Relaxed crystal structures

TlHoTe4 (P4/nbm), relaxed in r2SCAN:
{"group": "P4/nbm", "origin": 2, "cell": {"a": 6.832, "c": 8.624}, "sites": [["Tl", "2a", 0.25, 0.25, 0], ["Ho", "2b", 0.25, 0.25, 0.5], ["Te", "8m", 0.105, 0.895, 0.2883]]}

Sm5Pt2Te2 (Cmce), relaxed in r2SCAN:
{"group": "Cmce", "cell": {"a": 15.834, "b": 7.969, "c": 7.958}, "sites": [["Sm", "4a", 0, 0, 0], ["Sm", "16g", 0.1197, 0.1581, 0.3424], ["Pt", "8f", 0, 0.1385, 0.6365], ["Te", "8d", 0.2054, 0, 0]]}

Sm5Pt2Te2 (Cmcm), relaxed in r2SCAN:
{"group": "Cmcm", "cell": {"a": 4.178, "b": 15.758, "c": 15.21}, "sites": [["Sm", "4c", 0, 0.1119, 0.25], ["Sm", "8f", 0, 0.759, 0.1256], ["Sm", "8f", 0, 0.4644, 0.1253], ["Pt", "4c", 0, 0.3005, 0.25], ["Pt", "4c", 0, 0.9254, 0.25], ["Te", "8f", 0, 0.116, 0.0389]]}
